Relaxed surfaces of TaSi2 (P6422)

Miller indices refer to the conventional cell with roughly a = 4.8 Å, c = 6.6 Å. A slab's termination, or an adsorbate's site, needn't be the most stable one. Unless it was free, the lattice is the bulk crystal's, which may come from another functional.

A (0001) slab (12 Si and 6 Ta atoms), relaxed in RPBE:
18
Lattice="4.8291 0 0 -2.4145 4.1821 0 0 0 25.9422" pbc="T T F"
Si 1.263 0.725 7.347
Si 1.152 3.457 7.347
Ta -1.207 2.091 7.525
Si 3.692 0.653 9.628
Si -1.278 3.529 9.628
Ta 1.207 2.091 9.67
Ta 2.415 0 11.86
Si -0.011 1.336 11.862
Si 2.425 2.846 11.862
Si 1.162 0.658 14.08
Ta -1.207 2.091 14.082
Si 1.252 3.524 14.08
Si 3.695 0.658 16.314
Ta 1.207 2.091 16.272
Si -1.281 3.524 16.314
Ta 2.415 0 18.417
Si -0.004 1.456 18.596
Si 2.418 2.726 18.596

A (0001) slab with O added as an adsorbate (1 O, 36 Si and 18 Ta atoms), relaxed in RPBE with the first 36 atoms held:
55
Lattice="0 8.3642 0 -7.2436 4.1821 0 0 0 25.9422" pbc="T T F"
Si -3.677 3.457 6.097
Si -5.981 4.907 6.097
Si -1.152 4.907 6.097
Si -6.092 7.639 6.097
Si -1.263 7.639 6.097
Si -3.566 9.089 6.097
Ta -1.207 2.091 6.275
Ta -3.622 6.273 6.275
Ta -6.036 10.455 6.275
Ta -3.622 2.091 8.42
Si -6.107 3.529 8.378
Si -1.278 3.529 8.378
Si -3.551 4.835 8.378
Ta -6.036 6.273 8.42
Ta -1.207 6.273 8.42
Si -3.692 7.711 8.378
Si -5.966 9.017 8.378
Si -1.137 9.017 8.378
Si -0.011 1.336 10.612
Si -2.404 2.846 10.612
Ta -4.829 4.182 10.61
Ta 0 4.182 10.61
Si -2.425 5.518 10.612
Si -4.818 7.029 10.612
Ta -2.415 8.364 10.61
Si -4.84 9.7 10.612
Si -7.233 11.211 10.612
Ta -1.207 2.091 12.832
Si -3.577 3.524 12.83
Si -6.082 4.841 12.83
Si -1.252 4.841 12.83
Ta -3.622 6.273 12.832
Si -5.991 7.706 12.83
Si -1.162 7.706 12.83
Si -3.667 9.023 12.83
Ta -6.036 10.455 12.832
Si -1.3 3.523 15.015
Si -3.58 4.83 15.032
Ta -6.027 6.288 14.999
Si -5.985 9.044 15.049
Si -1.108 0.662 15.085
Ta -1.207 6.273 15.056
Si -3.69 7.709 15.059
Ta -3.616 10.446 15.053
Si -6.116 11.884 15.085
Ta -0.026 4.145 17.116
Si -2.107 2.547 17.233
Ta -4.849 4.173 17.224
Ta -2.412 8.314 17.175
Si -2.571 5.432 17.299
Si -7.086 5.61 17.371
Si -4.887 6.962 17.365
Si -4.83 9.557 17.405
Si -0.567 6.591 17.756
O -4.986 10.971 18.401

A (0001) slab (36 Si and 18 Ta atoms), relaxed in RPBE with the first 36 atoms held:
54
Lattice="0 8.3642 0 -7.2436 4.1821 0 0 0 25.9422" pbc="T T F"
Si -3.677 3.457 6.097
Si -5.981 4.907 6.097
Si -1.152 4.907 6.097
Si -6.092 7.639 6.097
Si -1.263 7.639 6.097
Si -3.566 9.089 6.097
Ta -1.207 2.091 6.275
Ta -3.622 6.273 6.275
Ta -6.036 10.455 6.275
Ta -3.622 2.091 8.42
Si -6.107 3.529 8.378
Si -1.278 3.529 8.378
Si -3.551 4.835 8.378
Ta -6.036 6.273 8.42
Ta -1.207 6.273 8.42
Si -3.692 7.711 8.378
Si -5.966 9.017 8.378
Si -1.137 9.017 8.378
Si -0.011 1.336 10.612
Si -2.404 2.846 10.612
Ta -4.829 4.182 10.61
Ta 0 4.182 10.61
Si -2.425 5.518 10.612
Si -4.818 7.029 10.612
Ta -2.415 8.364 10.61
Si -4.84 9.7 10.612
Si -7.233 11.211 10.612
Ta -1.207 2.091 12.832
Si -3.577 3.524 12.83
Si -6.082 4.841 12.83
Si -1.252 4.841 12.83
Ta -3.622 6.273 12.832
Si -5.991 7.706 12.83
Si -1.162 7.706 12.83
Si -3.667 9.023 12.83
Ta -6.036 10.455 12.832
Ta -3.624 2.095 15.025
Si -1.285 3.52 15.045
Si -3.564 4.832 15.046
Ta -6.036 6.277 15.022
Ta -1.214 6.271 15.029
Si -3.698 7.718 15.049
Si -1.131 0.658 15.09
Si -5.966 9.033 15.07
Si -6.114 11.885 15.092
Ta -0.018 4.158 17.149
Ta -4.81 4.212 17.174
Ta -2.446 8.345 17.173
Si -2.276 2.638 17.308
Si -2.496 5.553 17.311
Si -4.851 7.04 17.328
Si -7.105 5.633 17.411
Si -4.869 9.865 17.358
Si -0.27 6.807 17.492

A (0001) slab with CO added as an adsorbate (1 C, 1 O, 36 Si and 18 Ta atoms), relaxed in RPBE with the first 36 atoms held:
56
Lattice="0 8.3642 0 -7.2436 4.1821 0 0 0 25.9422" pbc="T T F"
Si -3.677 3.457 6.097
Si -5.981 4.907 6.097
Si -1.152 4.907 6.097
Si -6.092 7.639 6.097
Si -1.263 7.639 6.097
Si -3.566 9.089 6.097
Ta -1.207 2.091 6.275
Ta -3.622 6.273 6.275
Ta -6.036 10.455 6.275
Ta -3.622 2.091 8.42
Si -6.107 3.529 8.378
Si -1.278 3.529 8.378
Si -3.551 4.835 8.378
Ta -6.036 6.273 8.42
Ta -1.207 6.273 8.42
Si -3.692 7.711 8.378
Si -5.966 9.017 8.378
Si -1.137 9.017 8.378
Si -0.011 1.336 10.612
Si -2.404 2.846 10.612
Ta -4.829 4.182 10.61
Ta 0 4.182 10.61
Si -2.425 5.518 10.612
Si -4.818 7.029 10.612
Ta -2.415 8.364 10.61
Si -4.84 9.7 10.612
Si -7.233 11.211 10.612
Ta -1.207 2.091 12.832
Si -3.577 3.524 12.83
Si -6.082 4.841 12.83
Si -1.252 4.841 12.83
Ta -3.622 6.273 12.832
Si -5.991 7.706 12.83
Si -1.162 7.706 12.83
Si -3.667 9.023 12.83
Ta -6.036 10.455 12.832
Ta -3.632 2.101 15.026
Ta -6.025 6.264 15.025
Ta -1.207 6.274 15.013
Si -1.136 0.66 15.074
Si -1.277 3.523 15.074
Si -3.544 4.838 15.064
Si -3.691 7.711 15.066
Si -5.965 9.017 15.065
Si -6.112 11.891 15.064
Ta -4.827 4.179 17.213
Ta -7.237 8.364 17.185
Ta -2.417 8.362 17.185
Si -0.014 1.451 17.333
Si -2.398 2.732 17.336
Si -2.407 5.6 17.338
Si -4.79 6.945 17.326
Si -0.003 6.937 17.34
Si -4.872 9.785 17.324
C -4.824 4.173 19.34
O -4.826 4.165 20.502

A (0001) slab with CO added as an adsorbate (1 C, 1 O, 36 Si and 18 Ta atoms), relaxed in RPBE with the first 36 atoms held:
56
Lattice="0 8.3642 0 -7.2436 4.1821 0 0 0 25.9422" pbc="T T F"
Si -3.677 3.457 6.097
Si -5.981 4.907 6.097
Si -1.152 4.907 6.097
Si -6.092 7.639 6.097
Si -1.263 7.639 6.097
Si -3.566 9.089 6.097
Ta -1.207 2.091 6.275
Ta -3.622 6.273 6.275
Ta -6.036 10.455 6.275
Ta -3.622 2.091 8.42
Si -6.107 3.529 8.378
Si -1.278 3.529 8.378
Si -3.551 4.835 8.378
Ta -6.036 6.273 8.42
Ta -1.207 6.273 8.42
Si -3.692 7.711 8.378
Si -5.966 9.017 8.378
Si -1.137 9.017 8.378
Si -0.011 1.336 10.612
Si -2.404 2.846 10.612
Ta -4.829 4.182 10.61
Ta 0 4.182 10.61
Si -2.425 5.518 10.612
Si -4.818 7.029 10.612
Ta -2.415 8.364 10.61
Si -4.84 9.7 10.612
Si -7.233 11.211 10.612
Ta -1.207 2.091 12.832
Si -3.577 3.524 12.83
Si -6.082 4.841 12.83
Si -1.252 4.841 12.83
Ta -3.622 6.273 12.832
Si -5.991 7.706 12.83
Si -1.162 7.706 12.83
Si -3.667 9.023 12.83
Ta -6.036 10.455 12.832
Ta -6.048 6.275 15.023
Ta -1.221 6.292 15.043
Si -3.718 7.693 15.035
Ta -3.626 10.452 14.993
Si -6.086 3.522 15.083
Si -1.303 3.53 15.061
Si -3.567 4.843 15.076
Si -5.962 9.023 15.057
Si -1.135 9.016 15.076
Ta -2.482 8.361 17.137
Ta -0.008 4.163 17.163
Si -0.291 1.611 17.306
Ta -4.849 4.099 17.319
Si -2.518 5.566 17.342
Si -4.856 7.095 17.301
Si -4.834 9.724 17.298
Si -2.535 2.696 17.376
Si -0.182 6.717 17.44
C -6.918 4.22 18.18
O -5.9 4.287 19.108

A (11-21) slab with O added as an adsorbate (1 O, 24 Si and 12 Ta atoms), relaxed in RPBE with the first 18 atoms held:
37
Lattice="8.1985 0 0 3.9318 7.1941 0 0 0 22.5696" pbc="T T F"
Si 1.826 0.232 6.229
Si 7.089 4.893 6.384
Ta 8.549 2.601 6.474
Si 4.535 4.547 6.526
Si 6.052 1.888 6.607
Ta 11.441 6.866 6.721
Si 2.855 2.489 6.851
Si 9.591 4.97 6.89
Ta 4.258 0.072 7.115
Si 7.109 3.468 8.488
Si 8.593 0.958 8.629
Ta 5.725 5.801 8.568
Ta 4.591 2.765 8.786
Si 3.169 5.219 8.829
Si 6.119 0.315 8.926
Ta 9.646 3.265 9.211
Si 8.305 5.655 9.218
Si 2.861 0.881 9.307
Ta 7.142 1.768 10.832
Si 4.307 6.599 10.758
Si 5.714 4.105 10.852
Si 4.607 1.237 11.242
Si 3.211 3.481 11.183
Ta 9.999 5.978 11.255
Si 1.478 1.619 11.463
Ta 6.839 6.444 11.5
Si 8.193 4.08 11.586
Ta 4.353 5.008 12.955
Si 7.201 0.193 13.182
Si 5.674 2.628 13.177
Ta 3.11 1.95 13.416
Ta 8.278 2.444 13.615
Si 8.528 6.761 13.604
Si 6.897 4.809 13.694
Si 5.419 7.151 13.797
Si 10.187 4.848 13.865
O 9.902 3.259 14.574

A (11-21) slab with O added as an adsorbate (1 O, 24 Si and 12 Ta atoms), relaxed in RPBE with the first 18 atoms held:
37
Lattice="8.1985 0 0 3.9318 7.1941 0 0 0 22.5696" pbc="T T F"
Si 1.826 0.232 6.229
Si 7.089 4.893 6.384
Ta 8.549 2.601 6.474
Si 4.535 4.547 6.526
Si 6.052 1.888 6.607
Ta 11.441 6.866 6.721
Si 2.855 2.489 6.851
Si 9.591 4.97 6.89
Ta 4.258 0.072 7.115
Si 7.109 3.468 8.488
Si 8.593 0.958 8.629
Ta 5.725 5.801 8.568
Ta 4.591 2.765 8.786
Si 3.169 5.219 8.829
Si 6.119 0.315 8.926
Ta 9.646 3.265 9.211
Si 8.305 5.655 9.218
Si 2.861 0.881 9.307
Ta 7.155 1.787 10.845
Si 4.298 6.591 10.765
Si 5.704 4.116 10.856
Si 3.23 3.462 11.127
Si 4.615 1.224 11.24
Ta 9.999 5.982 11.271
Si 1.485 1.616 11.444
Ta 6.814 6.452 11.526
Si 8.193 4.101 11.593
Ta 4.305 4.923 12.949
Si 5.694 2.638 13.15
Si 7.133 0.168 13.212
Ta 3.14 1.976 13.373
Si 10.022 4.388 13.486
Ta 8.301 2.402 13.639
Si 8.52 6.823 13.583
Si 6.924 4.775 13.731
Si 5.382 7.014 13.76
O 1.609 1.223 14.734

A (11-21) slab with O added as an adsorbate (1 O, 24 Si and 12 Ta atoms), relaxed in RPBE with the first 18 atoms held:
37
Lattice="8.1985 0 0 3.9318 7.1941 0 0 0 22.5696" pbc="T T F"
Si 1.826 0.232 6.229
Si 7.089 4.893 6.384
Ta 8.549 2.601 6.474
Si 4.535 4.547 6.526
Si 6.052 1.888 6.607
Ta 11.441 6.866 6.721
Si 2.855 2.489 6.851
Si 9.591 4.97 6.89
Ta 4.258 0.072 7.115
Si 7.109 3.468 8.488
Si 8.593 0.958 8.629
Ta 5.725 5.801 8.568
Ta 4.591 2.765 8.786
Si 3.169 5.219 8.829
Si 6.119 0.315 8.926
Ta 9.646 3.265 9.211
Si 8.305 5.655 9.218
Si 2.861 0.881 9.307
Ta 7.123 1.794 10.812
Si 4.29 6.619 10.77
Si 5.69 4.116 10.858
Si 4.602 1.217 11.246
Si 3.211 3.46 11.164
Ta 10.005 5.963 11.27
Si 1.456 1.606 11.488
Ta 6.804 6.439 11.474
Si 8.177 4.083 11.61
Ta 4.338 5.001 12.958
Si 5.693 2.67 13.149
Si 7.203 0.184 13.164
Ta 3.159 1.927 13.362
Si 10.073 4.284 13.435
Si 8.505 6.861 13.537
Si 6.958 4.888 13.687
Si 5.486 7.141 13.861
Ta 8.214 2.44 14.032
O 8.122 2.387 15.786

A (11-21) slab (24 Si and 12 Ta atoms), relaxed in RPBE with the first 18 atoms held:
36
Lattice="8.1985 0 0 3.9318 7.1941 0 0 0 22.5696" pbc="T T F"
Si 1.826 0.232 6.229
Si 7.089 4.893 6.384
Ta 8.549 2.601 6.474
Si 4.535 4.547 6.526
Si 6.052 1.888 6.607
Ta 11.441 6.866 6.721
Si 2.855 2.489 6.851
Si 9.591 4.97 6.89
Ta 4.258 0.072 7.115
Si 7.109 3.468 8.488
Si 8.593 0.958 8.629
Ta 5.725 5.801 8.568
Ta 4.591 2.765 8.786
Si 3.169 5.219 8.829
Si 6.119 0.315 8.926
Ta 9.646 3.265 9.211
Si 8.305 5.655 9.218
Si 2.861 0.881 9.307
Si 4.294 6.596 10.763
Ta 7.149 1.785 10.858
Si 5.694 4.106 10.854
Si 3.229 3.466 11.143
Si 4.609 1.212 11.243
Ta 10.011 5.98 11.284
Si 1.481 1.602 11.442
Ta 6.803 6.441 11.5
Si 8.188 4.107 11.582
Ta 4.332 4.982 12.955
Si 7.157 0.179 13.216
Si 5.681 2.65 13.177
Ta 3.13 1.938 13.349
Si 10.082 4.279 13.465
Si 8.474 6.885 13.541
Ta 8.262 2.431 13.6
Si 6.946 4.811 13.687
Si 5.357 7.193 13.843

A (11-21) slab with CO added as an adsorbate (1 C, 1 O, 24 Si and 12 Ta atoms), relaxed in RPBE with the first 18 atoms held:
38
Lattice="8.1985 0 0 3.9318 7.1941 0 0 0 22.5696" pbc="T T F"
Si 1.826 0.232 6.229
Si 7.089 4.893 6.384
Ta 8.549 2.601 6.474
Si 4.535 4.547 6.526
Si 6.052 1.888 6.607
Ta 11.441 6.866 6.721
Si 2.855 2.489 6.851
Si 9.591 4.97 6.89
Ta 4.258 0.072 7.115
Si 7.109 3.468 8.488
Si 8.593 0.958 8.629
Ta 5.725 5.801 8.568
Ta 4.591 2.765 8.786
Si 3.169 5.219 8.829
Si 6.119 0.315 8.926
Ta 9.646 3.265 9.211
Si 8.305 5.655 9.218
Si 2.861 0.881 9.307
Ta 7.137 1.789 10.842
Si 4.291 6.598 10.766
Si 5.692 4.111 10.851
Si 3.224 3.465 11.15
Si 4.61 1.209 11.243
Ta 10.005 5.966 11.276
Si 1.481 1.599 11.438
Ta 6.805 6.446 11.49
Si 8.176 4.1 11.602
Ta 4.342 4.989 12.955
Si 5.671 2.665 13.149
Si 7.174 0.161 13.177
Ta 3.133 1.936 13.348
Si 10.089 4.279 13.476
Si 8.48 6.879 13.548
Ta 8.237 2.424 13.692
Si 6.946 4.835 13.696
Si 5.389 7.181 13.84
C 7.349 2.245 15.617
O 6.852 2.14 16.661

A (11-21) slab with CO added as an adsorbate (1 C, 1 O, 24 Si and 12 Ta atoms), relaxed in RPBE with the first 18 atoms held:
38
Lattice="8.1985 0 0 3.9318 7.1941 0 0 0 22.5696" pbc="T T F"
Si 1.826 0.232 6.229
Si 7.089 4.893 6.384
Ta 8.549 2.601 6.474
Si 4.535 4.547 6.526
Si 6.052 1.888 6.607
Ta 11.441 6.866 6.721
Si 2.855 2.489 6.851
Si 9.591 4.97 6.89
Ta 4.258 0.072 7.115
Si 7.109 3.468 8.488
Si 8.593 0.958 8.629
Ta 5.725 5.801 8.568
Ta 4.591 2.765 8.786
Si 3.169 5.219 8.829
Si 6.119 0.315 8.926
Ta 9.646 3.265 9.211
Si 8.305 5.655 9.218
Si 2.861 0.881 9.307
Si 4.306 6.595 10.769
Ta 7.138 1.78 10.851
Si 5.696 4.109 10.863
Si 4.611 1.222 11.212
Si 3.228 3.453 11.158
Ta 10.003 6.001 11.248
Si 1.46 1.609 11.477
Ta 6.824 6.438 11.492
Si 8.194 4.091 11.576
Ta 4.329 4.966 12.96
Si 7.182 0.197 13.223
Si 5.674 2.631 13.206
Si 10.056 4.417 13.419
Ta 3.065 1.888 13.469
Si 8.544 6.833 13.538
Ta 8.29 2.459 13.695
Si 6.946 4.785 13.695
Si 5.5 7.026 13.817
C 1.881 2.06 15.17
O 9.06 2.237 15.846

A (10-11) slab (18 Si and 9 Ta atoms), relaxed in RPBE:
27
Lattice="4.8291 0 0 2.4145 7.8348 0 0 0 25.5654" pbc="T T F"
Si 3.555 2.518 7.61
Si 2.411 0.264 8.138
Ta 1.121 2.627 8.704
Si 6.136 5.221 8.671
Ta 2.419 7.499 9.266
Ta 3.664 4.456 9.839
Si 3.531 1.834 9.941
Si 4.829 6.734 10.295
Si 1.269 1.155 10.977
Si 1.278 3.743 11.039
Si 2.433 5.94 11.626
Ta 3.617 0.367 12.18
Si 3.577 3.03 12.185
Ta 4.84 5.238 12.783
Ta 1.202 2.274 13.385
Si 3.577 7.446 13.381
Si 2.433 4.536 13.939
Si 6.107 6.733 14.527
Si 3.684 1.486 14.589
Si 4.829 3.741 15.27
Si 1.117 0.806 15.625
Ta 3.664 6.019 15.726
Ta 2.419 2.976 16.299
Ta 3.536 0.013 16.861
Si 6.136 5.254 16.894
Si 4.826 2.377 17.428
Si 1.14 0.122 17.955

A (10-11) slab with O added as an adsorbate (1 O, 36 Si and 18 Ta atoms), relaxed in RPBE with the first 38 atoms held:
55
Lattice="2.4145 7.8348 0 -9.6582 0 0 0 0 25.5654" pbc="T T F"
Si -6.104 2.518 6.36
Si -1.274 2.518 6.36
Si -7.247 0.264 6.888
Si -2.418 0.264 6.888
Si -3.522 5.221 7.421
Si 1.307 5.221 7.421
Ta -8.537 2.627 7.454
Ta -3.708 2.627 7.454
Ta -7.239 7.499 8.016
Ta -2.41 7.499 8.016
Ta -5.995 4.456 8.589
Ta -1.166 4.456 8.589
Si -6.127 1.834 8.691
Si -1.298 1.834 8.691
Si -4.83 6.734 9.045
Si 0 6.734 9.045
Si -8.389 1.155 9.727
Si -3.56 1.155 9.727
Si -8.38 3.743 9.789
Si -3.551 3.743 9.789
Si -7.225 5.94 10.376
Si -2.396 5.94 10.376
Ta -6.041 0.367 10.93
Ta -1.212 0.367 10.93
Si -6.081 3.03 10.935
Si -1.252 3.03 10.935
Ta -4.818 5.238 11.533
Ta 0.011 5.238 11.533
Ta -8.456 2.274 12.135
Ta -3.627 2.274 12.135
Si -6.081 7.446 12.131
Si -1.252 7.446 12.131
Si -7.225 4.536 12.689
Si -2.396 4.536 12.689
Si -5.974 1.486 13.339
Si -1.145 1.486 13.339
Si -3.551 6.733 13.277
Si 1.278 6.733 13.277
Si 0.012 3.74 14.005
Si -4.818 3.755 13.973
Si -8.547 0.81 14.382
Si -3.686 0.812 14.437
Ta -6.011 6.005 14.472
Ta -1.182 6.006 14.465
Ta -7.247 2.979 15.049
Ta -2.392 3.03 15.031
Ta -6.111 0.064 15.628
Si 1.292 5.221 15.63
Si -3.543 5.269 15.627
Ta 1.113 7.819 15.606
Si -0.015 2.368 16.197
Si -4.298 2.075 16.494
O -6.005 2.145 16.567
Si -8.586 0.06 16.695
Si -1.288 7.58 16.763

A (10-11) slab with O added as an adsorbate (1 O, 36 Si and 18 Ta atoms), relaxed in RPBE with the first 38 atoms held:
55
Lattice="2.4145 7.8348 0 -9.6582 0 0 0 0 25.5654" pbc="T T F"
Si -6.104 2.518 6.36
Si -1.274 2.518 6.36
Si -7.247 0.264 6.888
Si -2.418 0.264 6.888
Si -3.522 5.221 7.421
Si 1.307 5.221 7.421
Ta -8.537 2.627 7.454
Ta -3.708 2.627 7.454
Ta -7.239 7.499 8.016
Ta -2.41 7.499 8.016
Ta -5.995 4.456 8.589
Ta -1.166 4.456 8.589
Si -6.127 1.834 8.691
Si -1.298 1.834 8.691
Si -4.83 6.734 9.045
Si 0 6.734 9.045
Si -8.389 1.155 9.727
Si -3.56 1.155 9.727
Si -8.38 3.743 9.789
Si -3.551 3.743 9.789
Si -7.225 5.94 10.376
Si -2.396 5.94 10.376
Ta -6.041 0.367 10.93
Ta -1.212 0.367 10.93
Si -6.081 3.03 10.935
Si -1.252 3.03 10.935
Ta -4.818 5.238 11.533
Ta 0.011 5.238 11.533
Ta -8.456 2.274 12.135
Ta -3.627 2.274 12.135
Si -6.081 7.446 12.131
Si -1.252 7.446 12.131
Si -7.225 4.536 12.689
Si -2.396 4.536 12.689
Si -5.974 1.486 13.339
Si -1.145 1.486 13.339
Si -3.551 6.733 13.277
Si 1.278 6.733 13.277
Si -4.826 3.738 13.994
Si -0.023 3.741 14.004
Si -3.749 0.787 14.336
Si -8.517 0.811 14.412
Ta -5.988 6.014 14.475
Ta -1.18 6.021 14.478
Ta -7.234 3.014 15.012
Ta -2.41 2.941 15.068
Ta -1.276 0.013 15.609
Si -3.553 5.237 15.593
Si 1.259 5.25 15.621
Ta -6.121 0.032 15.701
Si 0.037 2.416 16.18
Si -4.889 2.537 16.229
Si -3.591 0.513 16.705
Si -8.695 0.043 16.775
O -7.197 0.08 17.455

A (10-11) slab (36 Si and 18 Ta atoms), relaxed in RPBE with the first 38 atoms held:
54
Lattice="2.4145 7.8348 0 -9.6582 0 0 0 0 25.5654" pbc="T T F"
Si -6.104 2.518 6.36
Si -1.274 2.518 6.36
Si -7.247 0.264 6.888
Si -2.418 0.264 6.888
Si -3.522 5.221 7.421
Si 1.307 5.221 7.421
Ta -8.537 2.627 7.454
Ta -3.708 2.627 7.454
Ta -7.239 7.499 8.016
Ta -2.41 7.499 8.016
Ta -5.995 4.456 8.589
Ta -1.166 4.456 8.589
Si -6.127 1.834 8.691
Si -1.298 1.834 8.691
Si -4.83 6.734 9.045
Si 0 6.734 9.045
Si -8.389 1.155 9.727
Si -3.56 1.155 9.727
Si -8.38 3.743 9.789
Si -3.551 3.743 9.789
Si -7.225 5.94 10.376
Si -2.396 5.94 10.376
Ta -6.041 0.367 10.93
Ta -1.212 0.367 10.93
Si -6.081 3.03 10.935
Si -1.252 3.03 10.935
Ta -4.818 5.238 11.533
Ta 0.011 5.238 11.533
Ta -8.456 2.274 12.135
Ta -3.627 2.274 12.135
Si -6.081 7.446 12.131
Si -1.252 7.446 12.131
Si -7.225 4.536 12.689
Si -2.396 4.536 12.689
Si -5.974 1.486 13.339
Si -1.145 1.486 13.339
Si -3.551 6.733 13.277
Si 1.278 6.733 13.277
Si -4.828 3.743 14.018
Si 0.001 3.743 14.018
Si -8.539 0.804 14.375
Si -3.708 0.805 14.377
Ta -5.993 6.018 14.478
Ta -1.164 6.018 14.476
Ta -7.238 2.973 15.049
Ta -2.408 2.975 15.049
Ta -6.114 0.012 15.611
Ta -1.286 0.012 15.611
Si 1.309 5.249 15.645
Si -3.519 5.251 15.644
Si -4.826 2.372 16.175
Si 0.001 2.374 16.176
Si -8.51 0.124 16.708
Si -3.683 0.113 16.707

A (10-11) slab with CO added as an adsorbate (1 C, 1 O, 36 Si and 18 Ta atoms), relaxed in RPBE with the first 38 atoms held:
56
Lattice="2.4145 7.8348 0 -9.6582 0 0 0 0 25.5654" pbc="T T F"
Si -6.104 2.518 6.36
Si -1.274 2.518 6.36
Si -7.247 0.264 6.888
Si -2.418 0.264 6.888
Si -3.522 5.221 7.421
Si 1.307 5.221 7.421
Ta -8.537 2.627 7.454
Ta -3.708 2.627 7.454
Ta -7.239 7.499 8.016
Ta -2.41 7.499 8.016
Ta -5.995 4.456 8.589
Ta -1.166 4.456 8.589
Si -6.127 1.834 8.691
Si -1.298 1.834 8.691
Si -4.83 6.734 9.045
Si 0 6.734 9.045
Si -8.389 1.155 9.727
Si -3.56 1.155 9.727
Si -8.38 3.743 9.789
Si -3.551 3.743 9.789
Si -7.225 5.94 10.376
Si -2.396 5.94 10.376
Ta -6.041 0.367 10.93
Ta -1.212 0.367 10.93
Si -6.081 3.03 10.935
Si -1.252 3.03 10.935
Ta -4.818 5.238 11.533
Ta 0.011 5.238 11.533
Ta -8.456 2.274 12.135
Ta -3.627 2.274 12.135
Si -6.081 7.446 12.131
Si -1.252 7.446 12.131
Si -7.225 4.536 12.689
Si -2.396 4.536 12.689
Si -5.974 1.486 13.339
Si -1.145 1.486 13.339
Si -3.551 6.733 13.277
Si 1.278 6.733 13.277
Si -4.806 3.741 14.016
Si -0.005 3.743 14.032
Si -8.508 0.8 14.386
Si -3.682 0.826 14.369
Ta -5.991 6.004 14.446
Ta -1.157 6.037 14.469
Ta -7.227 3 15.041
Ta -2.401 3.001 15.238
Ta -6.11 0.01 15.612
Si -3.543 5.287 15.589
Si 1.314 5.252 15.634
Ta 1.158 7.831 15.618
Si -4.899 2.333 16.166
Si 0.104 2.283 16.161
Si -3.656 0.125 16.683
Si -6.091 7.816 16.707
C -2.259 3.441 17.307
O -2.19 3.691 18.442
